Relaxed structures from a DFT study of interstitial H near the interface of Si4O5N2 on Si(001)

They can include metastable forms and reference structures, such as a clean host or a free molecule. Learned potentials proposed many of the starting structures, and made any amorphous part.

A periodic cell (H7N22O54Si154, charge -1), relaxed in r2SCAN:
237
Lattice="11.5491 0 0 0 11.5491 0 -0.5436 -0.5228 28.8671" pbc="T T T"
O 10.911 7.29 0.16
O 0.396 11.345 0.289
O 3.302 11.317 0.312
Si 10.302 11.413 0.499
Si 9.299 3.837 0.57
O 5.149 6.018 0.586
Si 4.571 7.529 0.648
Si 4.944 11.247 0.622
Si 2.193 3.554 0.656
Si 5.193 3.278 0.828
Si 9.468 7.444 1.007
Si 2.272 7.581 1.016
Si 1.845 11.345 1.114
Si 9.562 1.782 1.81
O 5.565 8.071 1.819
Si 5.47 5.231 2.036
Si 1.791 5.519 2.024
Si 9.552 9.577 1.961
Si 5.485 1.447 2.128
Si 1.836 1.819 2.229
Si 9.377 5.51 2.228
Si 5.536 9.659 2.28
Si 1.817 9.418 2.375
Si 7.581 1.708 3.258
Si 11.353 1.847 3.414
Si 7.388 5.597 3.418
Si 11.401 5.551 3.431
Si 7.613 9.649 3.387
Si 3.649 5.552 3.506
Si 11.339 9.449 3.514
Si 3.697 1.709 3.625
Si 3.691 9.559 3.731
Si 7.492 3.635 4.728
Si 7.496 7.607 4.703
Si 7.587 -0.074 4.821
Si 11.353 7.493 4.815
Si 11.361 11.437 4.792
Si 3.702 3.67 4.907
Si 11.376 3.692 4.859
Si 3.696 7.51 4.871
Si 3.633 11.435 5.051
Si 9.401 7.534 6.135
Si 1.752 3.66 6.227
Si 5.642 3.669 6.216
Si 9.405 3.678 6.156
Si 1.737 7.537 6.185
Si 5.638 7.555 6.184
Si 5.654 11.425 6.213
Si 9.476 11.417 6.205
Si 1.664 11.409 6.267
Si 1.75 5.614 7.544
Si 9.41 5.616 7.509
Si 5.613 9.487 7.546
Si 9.474 9.46 7.538
Si 1.716 1.764 7.614
Si 5.624 1.763 7.593
Si 9.46 1.774 7.573
Si 5.647 5.626 7.556
Si 1.67 9.456 7.569
Si 3.676 1.754 8.92
Si 7.536 1.759 8.942
Si 3.689 5.638 8.914
Si 7.539 5.635 8.947
Si 11.352 5.583 8.854
Si 3.641 9.499 8.861
Si 7.537 9.494 8.898
Si 11.364 1.747 8.974
Si 11.35 9.339 8.994
Si 3.655 -0.168 10.282
Si 7.526 -0.16 10.319
Si -0.176 3.693 10.275
Si 3.681 3.68 10.261
Si 7.523 3.684 10.275
Si 3.673 7.611 10.253
Si 7.516 7.599 10.276
Si -0.177 11.331 10.293
Si -0.177 7.326 10.443
H -0.195 5.927 11.436
Si 1.762 3.676 11.626
Si 5.596 3.695 11.626
Si 9.443 3.664 11.607
Si 5.583 7.656 11.609
Si 1.754 -0.159 11.681
Si 5.564 -0.157 11.659
Si 9.463 -0.138 11.677
Si 1.801 7.592 11.679
Si 9.402 7.656 11.656
Si 9.509 5.643 12.812
Si 5.544 5.697 12.86
Si 1.745 1.772 13.048
Si 5.562 1.764 13.013
Si 9.44 1.781 13.044
Si 1.752 5.608 12.95
Si 1.82 9.49 13.086
Si 5.615 9.526 13.11
Si 9.429 9.531 13.085
Si 7.537 5.764 14.031
Si -0.211 5.451 14.24
Si 3.693 5.667 14.307
Si -0.186 1.724 14.434
Si 7.48 1.734 14.381
Si 3.671 1.82 14.434
Si -0.153 9.427 14.39
Si 3.718 9.47 14.538
Si 7.548 9.633 14.528
Si 7.318 3.864 15.292
Si -0.126 7.371 15.526
Si 7.524 7.543 15.582
Si -0.185 -0.228 15.803
Si 3.741 -0.089 15.822
Si -0.265 3.628 15.831
Si 3.618 3.811 15.754
Si 3.738 7.473 15.869
Si 7.616 -0.006 16.061
Si 9.064 3.864 16.746
Si 5.621 4.448 16.813
Si 9.484 7.091 16.768
Si 5.779 6.799 16.946
Si 1.686 6.886 16.922
Si 1.746 0.183 17.022
H 1.73 1.681 17.053
Si 1.703 4.377 17.061
Si 5.582 -0.029 17.317
N 9.281 5.435 17.412
Si 9.68 -0.034 17.473
O 8.308 2.772 17.797
O 1.371 7.845 18.233
O 5.364 10.122 18.223
N 5.653 1.352 18.446
O 6.042 3.963 18.369
N 9.77 7.639 18.416
O 10.241 1.12 18.537
O 6.277 6.985 18.511
O 9.474 10.243 18.469
Si 6.904 2.61 18.618
O 1.979 3.721 18.557
Si 9.697 6.011 18.942
Si 1.842 -0.049 19.357
Si 9.384 8.941 19.42
O 11.127 5.445 19.462
N 3.557 -0.098 19.628
O 3.413 8.672 19.575
Si 4.426 9.945 19.559
Si 1.803 8.377 19.688
Si 4.539 1.326 19.8
Si 7.133 7.065 19.883
Si 10.866 1.326 20.036
N 1.044 1.492 19.957
Si 1.92 3.044 20.031
N 7.798 8.668 20.019
O 7.405 2.323 20.125
N 8.481 5.926 20.124
N 1.182 9.994 20.056
N 3.481 2.53 20.58
O 1.351 7.106 20.685
O 7.556 -0.3 20.819
Si 0.441 5.704 20.817
O 10.366 9.03 20.768
O 5.408 9.707 20.824
O 10.603 0.001 20.919
O 10.145 2.506 20.896
H 6.146 6.838 20.939
O 1.321 4.298 20.981
Si 7.013 9.744 21.074
Si 7.045 1.187 21.245
Si -0.106 10.197 21.18
N 5.365 1.162 21.358
Si 9.009 5.646 21.727
N 10.744 5.87 22.03
H 2.894 0.529 22.096
Si 3.874 1.617 22.08
O 8.62 4.158 22.228
Si 9.251 2.674 22.263
O 7.998 1.652 22.468
O 8.097 6.692 22.564
O 7.315 9.271 22.61
O 0.537 10.373 22.673
Si 7.227 7.816 23.32
O 5.639 7.425 23.368
O 10.179 2.453 23.56
O 3.942 2.054 23.653
H 1.25 4.727 23.732
Si 10.955 6.161 23.717
O 10.797 7.747 24.07
Si 1.006 10.893 24.162
H 7.071 4.386 24.332
N 0.857 5.461 24.307
O 3.225 8.09 24.333
O 2.514 -0.066 24.372
O 9.645 5.535 24.463
O 0.055 0.559 24.629
Si 4.705 7.512 24.687
Si 3.58 1.043 24.918
Si 10.486 1.674 24.939
N 7.832 7.75 24.923
N 0.875 9.486 25.125
N 7.106 4.953 25.168
Si 8.381 6.087 25.32
Si 10.902 8.757 25.341
O 4.914 0.273 25.418
O 4.598 6.026 25.372
O 9.787 9.92 25.426
Si 2.194 8.503 25.54
O 9.205 0.926 25.594
N 5.375 8.62 25.819
O 10.999 2.79 25.977
Si 1.346 5.548 25.962
Si 7.056 8.832 26.037
N 7.27 10.555 26.02
O 3.028 1.951 26.138
Si 5.73 5.144 26.167
O 1.807 7.078 26.21
Si 8.898 11.02 26.239
O 2.475 4.47 26.39
O 2.957 9.383 26.647
Si 5.929 -0.081 26.654
O 10.877 7.917 26.718
N 5.095 3.672 26.793
N 8.866 6.158 26.944
Si 3.4 3.288 27.018
N 0.001 5.258 27.005
Si 4.449 9.1 27.172
O 6.486 1.299 27.299
Si -0.397 3.618 27.35
O 6.292 6.036 27.414
Si 10.456 6.513 27.425
O 7.45 8.382 27.554
O 9.226 11.014 27.829
Si 6.076 2.752 27.932
N 5.097 10.536 27.876
Si 7.624 6.796 27.953
O 0.724 2.833 28.195
O 4.362 7.879 28.207
O 9.887 3.598 28.32
O 7.433 3.444 28.472
H 1.211 7.297 28.525
N 3.188 2.986 28.729

A periodic cell (H7N22O54Si154, net moment 1 μB), relaxed in r2SCAN:
237
Lattice="11.5491 0 0 0 11.5491 0 -0.5436 -0.5228 28.8671" pbc="T T T"
O 10.911 7.286 0.163
O 0.394 11.345 0.294
O 3.302 11.318 0.318
Si 10.3 11.413 0.495
Si 9.297 3.837 0.567
O 5.147 6.016 0.589
Si 4.571 7.528 0.648
Si 4.944 11.246 0.619
Si 2.194 3.551 0.652
Si 5.194 3.274 0.824
Si 9.466 7.442 1.003
Si 2.271 7.58 1.01
Si 1.844 11.344 1.114
Si 9.56 1.782 1.808
O 5.554 8.065 1.832
Si 5.469 5.227 2.034
Si 1.79 5.518 2.019
Si 9.55 9.574 1.956
Si 5.483 1.446 2.131
Si 1.835 1.819 2.229
Si 9.375 5.509 2.227
Si 5.532 9.657 2.278
Si 1.816 9.415 2.372
Si 7.581 1.709 3.257
Si 11.351 1.849 3.409
Si 11.4 5.55 3.424
Si 7.386 5.595 3.414
Si 7.612 9.646 3.382
Si 3.646 5.551 3.502
Si 11.336 9.447 3.508
Si 3.694 1.712 3.627
Si 3.687 9.559 3.731
Si 7.489 3.636 4.728
Si 7.491 7.605 4.696
Si 7.581 -0.076 4.815
Si 11.352 7.491 4.807
Si 11.36 11.437 4.783
Si 3.698 3.674 4.91
Si 11.375 3.694 4.856
Si 3.698 7.507 4.866
Si 3.636 11.435 5.05
Si 9.399 7.527 6.124
Si 1.744 3.665 6.23
Si 5.64 3.667 6.214
Si 9.406 3.679 6.153
Si 1.735 7.528 6.177
Si 5.637 7.553 6.181
Si 5.655 11.423 6.216
Si 9.475 11.427 6.193
Si 1.663 11.42 6.256
Si 9.395 5.618 7.513
Si 1.705 9.457 7.542
Si 5.615 9.48 7.546
Si 9.443 9.461 7.514
Si 1.72 1.766 7.613
Si 5.623 1.762 7.592
Si 9.451 1.777 7.57
Si 1.757 5.62 7.556
Si 5.645 5.624 7.55
Si 3.678 1.752 8.921
Si 7.533 1.757 8.943
Si 3.696 5.633 8.917
Si 7.529 5.63 8.949
Si 11.345 5.588 8.86
Si 11.354 9.447 8.912
Si 3.65 9.498 8.87
Si 7.533 9.49 8.908
Si 11.361 1.747 8.958
Si 3.659 -0.167 10.285
Si 7.522 -0.16 10.321
Si -0.178 3.68 10.274
Si 3.683 3.677 10.261
Si 7.519 3.681 10.276
Si -0.171 7.492 10.348
Si 3.672 7.603 10.253
Si 7.522 7.588 10.279
Si -0.176 11.358 10.32
H -0.108 6.021 11.103
Si 1.766 3.676 11.63
Si 5.596 3.689 11.631
Si 9.438 3.661 11.612
Si 5.584 7.661 11.618
Si 1.765 -0.159 11.691
Si 5.564 -0.157 11.666
Si 9.452 -0.145 11.687
Si 1.792 7.593 11.686
Si 9.425 7.635 11.655
Si 9.473 5.63 12.845
Si 5.537 5.697 12.857
Si 5.562 1.763 13.02
Si 1.767 5.604 12.967
Si 1.744 1.772 13.057
Si 9.444 1.777 13.053
Si 1.816 9.491 13.1
Si 5.615 9.529 13.118
Si 9.439 9.518 13.091
Si 7.513 5.773 14.053
Si -0.213 5.453 14.244
Si 3.698 5.673 14.322
Si -0.185 1.72 14.441
Si 7.48 1.731 14.384
Si 3.672 1.82 14.44
Si -0.152 9.43 14.405
Si 3.721 9.47 14.546
Si 7.55 9.633 14.53
Si 7.321 3.86 15.298
Si -0.126 7.372 15.532
Si 7.525 7.551 15.598
Si -0.185 -0.226 15.814
Si 3.737 -0.089 15.828
Si -0.265 3.626 15.834
Si 3.613 3.81 15.76
Si 3.735 7.477 15.883
Si 7.619 -0.006 16.066
Si 9.066 3.864 16.754
Si 5.621 4.447 16.817
Si 9.485 7.09 16.779
Si 1.682 6.885 16.934
Si 1.746 0.181 17.034
H 1.729 1.68 17.05
Si 5.777 6.8 16.958
Si 1.7 4.378 17.072
Si 5.581 -0.032 17.323
N 9.286 5.434 17.415
Si 9.68 -0.035 17.484
O 8.306 2.766 17.792
O 1.365 7.849 18.236
O 5.363 10.117 18.218
N 5.652 1.349 18.444
O 6.044 3.959 18.365
N 9.771 7.637 18.42
O 10.243 1.121 18.539
O 6.279 6.979 18.516
O 9.471 10.238 18.468
Si 6.905 2.604 18.621
O 1.977 3.713 18.558
Si 9.7 6.009 18.951
Si 1.843 -0.052 19.37
Si 9.383 8.938 19.428
O 11.131 5.443 19.462
N 3.559 -0.101 19.625
O 3.412 8.669 19.568
Si 4.426 9.941 19.56
Si 1.803 8.376 19.694
Si 4.54 1.323 19.804
Si 7.135 7.061 19.893
Si 10.866 1.325 20.043
N 1.044 1.488 19.961
Si 1.921 3.04 20.037
N 7.796 8.664 20.021
O 7.408 2.318 20.124
N 8.482 5.922 20.127
N 1.183 9.992 20.063
N 3.483 2.527 20.581
O 1.353 7.103 20.686
O 7.557 -0.303 20.816
Si 0.442 5.702 20.822
O 10.367 9.027 20.77
O 5.409 9.704 20.822
O 10.6 -0.004 20.918
O 10.145 2.505 20.898
H 6.142 6.832 20.943
O 1.323 4.296 20.981
Si 7.013 9.742 21.078
Si 7.048 1.183 21.248
Si -0.107 10.196 21.188
N 5.367 1.16 21.358
Si 9.01 5.644 21.734
N 10.745 5.868 22.032
H 2.897 0.526 22.096
Si 3.877 1.615 22.084
O 8.619 4.155 22.23
Si 9.252 2.673 22.267
O 8 1.649 22.468
O 8.097 6.693 22.562
O 7.315 9.27 22.612
O 0.535 10.373 22.678
Si 7.227 7.814 23.323
O 5.639 7.424 23.369
O 10.182 2.451 23.561
O 3.944 2.051 23.655
H 1.246 4.718 23.739
Si 10.957 6.16 23.721
O 10.799 7.744 24.074
Si 1.006 10.892 24.168
H 7.071 4.38 24.334
N 0.858 5.458 24.309
O 3.224 8.09 24.336
O 2.515 -0.069 24.372
O 9.644 5.532 24.462
O 0.056 0.558 24.634
Si 4.704 7.51 24.688
Si 3.58 1.039 24.92
Si 10.486 1.673 24.941
N 7.833 7.747 24.925
N 0.876 9.485 25.13
N 7.106 4.95 25.169
Si 8.381 6.083 25.32
Si 10.903 8.756 25.345
O 4.915 0.271 25.421
O 4.596 6.025 25.373
O 9.787 9.918 25.428
Si 2.194 8.502 25.542
O 9.204 0.926 25.595
N 5.376 8.617 25.821
O 10.997 2.79 25.979
Si 1.347 5.547 25.964
Si 7.057 8.83 26.038
N 7.27 10.552 26.022
O 3.027 1.947 26.14
Si 5.729 5.142 26.166
O 1.806 7.076 26.214
Si 8.898 11.019 26.237
O 2.474 4.468 26.395
Si 5.931 -0.082 26.653
O 10.875 7.917 26.723
O 2.957 9.379 26.654
N 5.094 3.67 26.793
N 8.866 6.153 26.946
Si 3.4 3.285 27.015
N 0.003 5.257 27.009
Si 4.451 9.099 27.171
O 6.49 1.296 27.301
Si -0.397 3.618 27.35
O 6.289 6.032 27.416
Si 10.455 6.511 27.425
O 7.45 8.38 27.556
O 9.225 11.015 27.83
Si 6.077 2.75 27.926
Si 7.621 6.793 27.949
N 5.098 10.536 27.879
O 0.721 2.829 28.198
O 4.371 7.883 28.217
O 9.889 3.597 28.326
O 7.431 3.445 28.475
H 1.207 7.301 28.523
N 3.188 2.982 28.73

A periodic cell (H7N22O54Si154, charge +1), relaxed in r2SCAN:
237
Lattice="11.5491 0 0 0 11.5491 0 -0.5436 -0.5228 28.8671" pbc="T T T"
O 10.92 7.282 0.162
O 0.403 11.331 0.289
O 3.315 11.309 0.317
Si 10.309 11.404 0.483
Si 2.204 3.546 0.642
Si 9.305 3.834 0.559
O 5.161 6.012 0.585
Si 4.582 7.523 0.643
Si 4.957 11.239 0.611
Si 5.205 3.27 0.813
Si 9.473 7.435 0.994
Si 2.28 7.573 0.996
Si 1.854 11.333 1.104
Si 9.57 1.776 1.796
O 5.551 8.054 1.844
Si 9.56 9.567 1.946
Si 5.478 5.221 2.026
Si 1.799 5.514 2.008
Si 5.493 1.443 2.123
Si 1.844 1.809 2.212
Si 9.385 5.504 2.22
Si 5.54 9.65 2.275
Si 1.826 9.404 2.362
Si 7.592 1.702 3.245
Si 11.363 1.839 3.391
Si 11.411 5.546 3.414
Si 7.396 5.59 3.404
Si 7.624 9.642 3.373
Si 3.654 5.548 3.492
Si 11.347 9.441 3.497
Si 3.7 1.702 3.61
Si 3.692 9.554 3.726
Si 7.504 3.631 4.713
Si 7.504 7.598 4.683
Si 7.589 -0.081 4.806
Si 11.4 3.682 4.835
Si 11.367 7.486 4.798
Si 11.374 11.432 4.767
Si 3.69 3.664 4.889
Si 3.699 7.501 4.86
Si 3.641 11.432 5.039
Si 9.432 3.658 6.127
Si 9.411 7.528 6.113
Si 5.638 3.627 6.177
Si 1.752 3.672 6.233
Si 1.741 7.528 6.18
Si 5.648 7.552 6.161
Si 1.671 11.427 6.245
Si 5.66 11.409 6.203
Si 9.487 11.426 6.174
Si 5.592 5.598 7.49
Si 9.488 5.604 7.483
Si 1.713 9.47 7.527
Si 5.602 9.468 7.541
Si 9.47 9.465 7.498
Si 5.622 1.742 7.585
Si 1.73 1.771 7.607
Si 9.471 1.769 7.562
Si 1.752 5.624 7.572
Si 7.539 5.295 8.719
Si 3.682 1.744 8.919
Si 7.543 1.701 8.921
Si 3.696 5.623 8.928
Si 11.371 5.622 8.938
Si 3.646 9.499 8.871
Si 7.543 9.527 8.865
Si 11.37 9.488 8.905
Si 11.374 1.771 8.957
H 7.498 6.46 9.809
Si -0.165 -0.162 10.318
Si 3.662 -0.169 10.29
Si 7.529 -0.172 10.344
Si 7.528 3.579 10.299
Si -0.161 3.685 10.296
Si 3.685 3.666 10.261
Si -0.159 7.592 10.27
Si 3.659 7.603 10.251
Si 7.539 7.891 10.506
Si 9.456 3.648 11.621
Si 1.778 3.657 11.645
Si 5.591 3.691 11.632
Si 1.77 -0.168 11.697
Si 5.561 -0.149 11.676
Si 9.471 -0.146 11.695
Si 1.755 7.561 11.666
Si 9.532 7.641 11.702
Si 5.524 7.704 11.685
Si 9.477 5.614 12.858
Si 5.551 5.7 12.863
Si 5.568 1.77 13.032
Si 1.762 5.587 12.97
Si 1.753 1.758 13.071
Si 9.45 1.77 13.07
Si 1.811 9.468 13.093
Si 9.474 9.535 13.128
Si 5.601 9.569 13.168
Si 7.521 5.786 14.064
Si -0.207 5.441 14.259
Si 3.698 5.679 14.321
Si 7.486 1.732 14.395
Si -0.127 9.435 14.437
Si -0.175 1.715 14.455
Si 3.677 1.82 14.452
Si 7.562 9.64 14.546
Si 3.699 9.477 14.568
Si 7.332 3.865 15.3
Si -0.121 7.366 15.541
Si 7.532 7.559 15.61
Si -0.171 -0.221 15.835
Si 3.734 -0.082 15.846
Si -0.26 3.619 15.849
Si 3.615 3.815 15.761
Si 3.736 7.477 15.891
Si 7.627 0 16.081
Si 9.071 3.863 16.763
Si 5.628 4.45 16.816
Si 9.492 7.09 16.791
Si 1.685 6.882 16.948
Si 5.782 6.804 16.966
Si 1.752 0.198 17.056
H 1.732 1.696 17.06
Si 1.706 4.377 17.084
Si 5.584 -0.034 17.334
N 9.293 5.433 17.419
Si 9.688 -0.033 17.498
O 8.306 2.762 17.787
O 1.369 7.855 18.237
O 5.367 10.113 18.22
N 5.655 1.35 18.445
O 6.049 3.959 18.358
N 9.779 7.637 18.425
O 10.251 1.125 18.545
O 6.286 6.977 18.519
O 9.474 10.235 18.471
Si 6.908 2.603 18.625
O 1.989 3.708 18.562
Si 9.707 6.007 18.959
Si 1.851 -0.05 19.389
Si 9.388 8.937 19.436
O 11.142 5.443 19.46
N 3.567 -0.103 19.628
O 3.417 8.668 19.566
Si 4.432 9.938 19.567
Si 1.809 8.378 19.701
Si 4.546 1.322 19.812
Si 7.14 7.058 19.902
N 1.051 1.489 19.971
Si 1.93 3.04 20.047
N 7.801 8.662 20.024
Si 10.873 1.327 20.053
O 7.413 2.319 20.125
N 8.488 5.918 20.129
N 1.188 9.993 20.068
N 3.492 2.527 20.585
O 1.359 7.102 20.685
O 7.562 -0.304 20.813
Si 0.449 5.701 20.825
O 10.374 9.026 20.774
O 5.416 9.701 20.825
O 10.604 -0.005 20.92
O 10.149 2.509 20.899
H 6.143 6.826 20.946
O 1.331 4.297 20.982
Si 7.02 9.743 21.083
Si -0.102 10.195 21.195
Si 7.056 1.181 21.252
N 5.375 1.158 21.361
Si 9.017 5.641 21.738
N 10.752 5.866 22.031
H 2.905 0.528 22.1
Si 3.887 1.615 22.091
O 8.623 4.154 22.234
Si 9.259 2.674 22.271
O 8.009 1.647 22.47
O 8.105 6.697 22.559
O 7.325 9.272 22.615
O 0.541 10.373 22.682
Si 7.236 7.815 23.324
O 5.649 7.426 23.366
O 10.194 2.45 23.56
O 3.955 2.052 23.661
H 1.251 4.709 23.741
Si 10.967 6.157 23.721
O 10.81 7.742 24.073
Si 1.016 10.891 24.172
H 7.081 4.376 24.331
N 0.868 5.455 24.307
O 3.233 8.091 24.335
O 2.526 -0.073 24.373
O 9.653 5.53 24.459
O 0.068 0.558 24.638
Si 4.712 7.509 24.684
Si 3.588 1.036 24.921
Si 10.495 1.671 24.94
N 7.843 7.744 24.925
N 0.885 9.484 25.133
N 7.115 4.947 25.165
Si 8.39 6.08 25.317
Si 10.913 8.754 25.343
O 4.924 0.268 25.421
O 4.603 6.024 25.369
O 9.796 9.915 25.423
Si 2.203 8.5 25.542
O 9.212 0.925 25.592
N 5.386 8.614 25.82
O 11.002 2.791 25.977
Si 1.357 5.546 25.961
Si 7.067 8.827 26.036
N 7.28 10.549 26.019
O 3.034 1.941 26.142
Si 5.737 5.141 26.159
O 1.816 7.074 26.214
Si 8.907 11.017 26.229
O 2.484 4.466 26.394
Si 5.943 -0.084 26.649
O 10.882 7.916 26.723
O 2.966 9.373 26.659
N 5.104 3.667 26.788
N 8.875 6.148 26.944
Si 3.41 3.283 27.008
N 0.014 5.255 27.009
Si 4.462 9.097 27.168
O 6.504 1.293 27.3
Si -0.388 3.617 27.345
O 6.295 6.028 27.413
Si 10.464 6.508 27.421
O 7.459 8.377 27.556
O 9.233 11.012 27.824
Si 6.089 2.748 27.915
Si 7.628 6.789 27.941
N 5.111 10.534 27.877
O 0.729 2.824 28.193
O 4.391 7.889 28.225
O 9.902 3.597 28.327
O 7.438 3.445 28.474
H 1.212 7.3 28.512
N 3.199 2.98 28.727

A periodic cell (H7N22O54Si154, charge +1), relaxed in r2SCAN:
237
Lattice="11.5491 0 0 0 11.5491 0 -0.5436 -0.5228 28.8671" pbc="T T T"
O 10.905 7.301 0.163
O 3.297 11.347 0.313
O 0.389 11.367 0.293
Si 10.294 11.431 0.484
Si 2.189 3.569 0.644
Si 9.289 3.855 0.559
O 5.143 6.036 0.588
Si 4.567 7.548 0.644
Si 4.939 11.267 0.606
Si 5.19 3.292 0.814
Si 9.458 7.459 0.994
Si 2.265 7.601 0.998
Si 1.84 11.368 1.107
Si 9.552 1.801 1.799
O 5.537 8.084 1.842
Si 9.544 9.594 1.943
Si 5.464 5.243 2.026
Si 1.785 5.54 2.007
Si 5.479 1.467 2.125
Si 1.831 1.841 2.224
Si 9.367 5.528 2.219
Si 5.523 9.682 2.266
Si 1.813 9.437 2.361
Si 7.575 1.734 3.249
Si 11.344 1.87 3.396
Si 7.379 5.618 3.406
Si 11.395 5.574 3.41
Si 7.605 9.677 3.365
Si 3.639 5.572 3.493
Si 11.331 9.475 3.493
Si 3.691 1.736 3.619
Si 3.682 9.588 3.722
Si 7.483 3.662 4.722
Si 7.47 7.636 4.672
Si 7.57 -0.051 4.804
Si 11.354 -0.086 4.771
Si 11.37 3.718 4.839
Si 3.702 7.532 4.848
Si 11.345 7.517 4.788
Si 3.694 3.698 4.903
Si 3.635 -0.086 5.042
Si 9.409 3.712 6.142
Si 1.735 7.574 6.149
Si 9.381 7.584 6.088
Si 1.66 -0.097 6.239
Si 9.466 -0.086 6.176
Si 1.733 3.686 6.216
Si 5.636 3.679 6.21
Si 5.632 7.568 6.177
Si 5.65 11.434 6.212
Si 5.644 5.632 7.545
Si 1.796 5.653 7.521
Si 9.35 5.673 7.472
Si 1.709 9.496 7.527
Si 5.609 9.491 7.545
Si 9.425 9.504 7.498
Si 1.733 1.794 7.606
Si 5.618 1.772 7.586
Si 9.428 1.81 7.562
Si 11.345 5.96 8.695
Si 11.355 1.725 8.922
Si 3.68 1.75 8.923
Si 7.522 1.757 8.945
Si 3.702 5.645 8.926
Si 3.644 9.505 8.868
Si 7.526 9.499 8.907
Si 11.348 9.526 8.88
Si 7.523 5.642 8.959
H 11.241 4.725 9.698
Si -0.182 -0.168 10.334
Si 3.656 -0.167 10.289
Si 7.512 -0.159 10.326
Si 3.687 3.674 10.255
Si 7.51 3.678 10.272
Si 3.66 7.609 10.255
Si 7.518 7.595 10.281
Si -0.18 7.673 10.298
Si -0.182 3.373 10.539
Si 5.592 3.688 11.64
Si 9.442 7.603 11.633
Si 5.576 7.665 11.62
Si 1.765 -0.18 11.698
Si 5.557 -0.161 11.673
Si 9.439 -0.165 11.695
Si 1.829 3.634 11.705
Si 9.364 3.606 11.701
Si 1.754 7.559 11.659
Si 9.483 5.615 12.859
Si 5.529 5.699 12.855
Si 5.554 1.756 13.029
Si 1.741 5.593 12.984
Si 1.753 1.72 13.108
Si 9.415 1.717 13.115
Si 1.798 9.456 13.095
Si 5.608 9.524 13.124
Si 9.44 9.485 13.091
Si 7.508 5.773 14.052
Si -0.222 5.431 14.273
Si 3.688 5.673 14.322
Si 7.45 1.708 14.423
Si -0.159 9.413 14.412
Si -0.191 1.697 14.473
Si 3.681 1.8 14.473
Si 3.708 9.455 14.543
Si 7.546 9.621 14.531
Si 7.321 3.856 15.299
Si -0.133 7.361 15.545
Si 7.521 7.544 15.603
Si -0.188 -0.252 15.833
Si 3.733 -0.114 15.845
Si 3.602 3.808 15.762
Si -0.272 3.606 15.859
Si 3.725 7.471 15.89
Si 7.609 -0.03 16.087
Si 9.056 3.854 16.767
Si 5.615 4.443 16.814
Si 9.477 7.081 16.793
Si 1.675 6.878 16.949
Si 1.742 0.164 17.049
H 1.723 1.663 17.043
Si 5.772 6.796 16.963
Si 1.695 4.37 17.086
Si 5.573 -0.057 17.344
N 9.278 5.424 17.422
Si 9.674 -0.048 17.497
O 8.29 2.751 17.787
O 1.359 7.848 18.241
O 5.354 10.094 18.234
N 5.642 1.335 18.447
O 6.032 3.946 18.356
N 9.764 7.629 18.428
O 10.238 1.115 18.538
O 6.275 6.969 18.516
O 9.462 10.226 18.476
Si 6.891 2.591 18.624
O 1.975 3.699 18.562
Si 9.691 5.999 18.962
Si 1.836 -0.062 19.387
Si 9.374 8.928 19.441
O 11.125 5.433 19.464
N 3.552 -0.113 19.633
O 3.403 8.656 19.581
Si 4.416 9.927 19.579
Si 1.793 8.368 19.707
Si 4.532 1.312 19.814
Si 7.124 7.053 19.902
Si 10.858 1.319 20.048
N 1.036 1.48 19.965
Si 1.915 3.031 20.046
N 7.785 8.656 20.026
O 7.396 2.315 20.125
N 8.472 5.914 20.132
N 1.172 9.984 20.072
N 3.477 2.519 20.583
O 1.343 7.092 20.689
O 7.546 -0.307 20.808
Si 0.432 5.692 20.828
O 10.359 9.02 20.779
O 5.401 9.695 20.838
O 10.586 -0.011 20.915
O 10.135 2.503 20.894
H 6.125 6.821 20.944
O 1.313 4.286 20.983
Si 7.007 9.74 21.084
Si -0.118 10.192 21.198
Si 7.042 1.178 21.252
N 5.361 1.154 21.364
Si 9 5.639 21.742
N 10.735 5.864 22.034
H 2.893 0.525 22.104
Si 3.872 1.615 22.092
O 8.608 4.151 22.233
Si 9.247 2.671 22.268
O 7.999 1.641 22.468
O 8.087 6.694 22.563
O 7.32 9.275 22.617
O 0.526 10.382 22.682
Si 7.223 7.819 23.326
O 5.635 7.436 23.367
O 10.184 2.456 23.556
O 3.936 2.062 23.658
H 1.231 4.715 23.748
Si 10.951 6.166 23.722
O 10.793 7.752 24.07
Si 1.002 10.9 24.172
H 7.066 4.384 24.337
N 0.854 5.468 24.309
O 3.218 8.104 24.335
O 2.511 -0.063 24.376
O 9.638 5.538 24.463
O 0.055 0.568 24.64
Si 4.698 7.523 24.684
Si 3.573 1.048 24.922
Si 10.484 1.683 24.939
N 7.829 7.753 24.927
N 0.87 9.494 25.132
N 7.1 4.958 25.169
Si 8.376 6.09 25.32
Si 10.897 8.764 25.341
O 4.912 0.285 25.418
O 4.589 6.039 25.372
O 9.781 9.927 25.423
Si 2.189 8.512 25.543
O 9.199 0.939 25.59
N 5.372 8.631 25.818
O 10.99 2.803 25.976
Si 1.342 5.56 25.962
Si 7.053 8.842 26.034
N 7.267 10.564 26.018
O 3.021 1.955 26.143
Si 5.722 5.156 26.161
O 1.802 7.087 26.216
Si 8.894 11.031 26.228
O 2.468 4.478 26.393
Si 5.931 -0.067 26.646
O 10.867 7.927 26.721
O 2.951 9.389 26.657
N 5.088 3.682 26.789
N 8.86 6.16 26.948
Si 3.394 3.297 27.008
N -0.001 5.269 27.011
Si 4.448 9.115 27.166
O 6.491 1.31 27.299
Si -0.402 3.63 27.345
O 6.28 6.045 27.415
Si 10.449 6.522 27.423
O 7.444 8.394 27.555
O 9.22 11.03 27.824
Si 6.074 2.765 27.915
Si 7.613 6.806 27.942
N 5.094 10.554 27.874
O 0.713 2.839 28.197
O 4.377 7.907 28.222
O 9.886 3.61 28.325
O 7.422 3.464 28.474
H 1.197 7.326 28.514
N 3.183 3 28.728
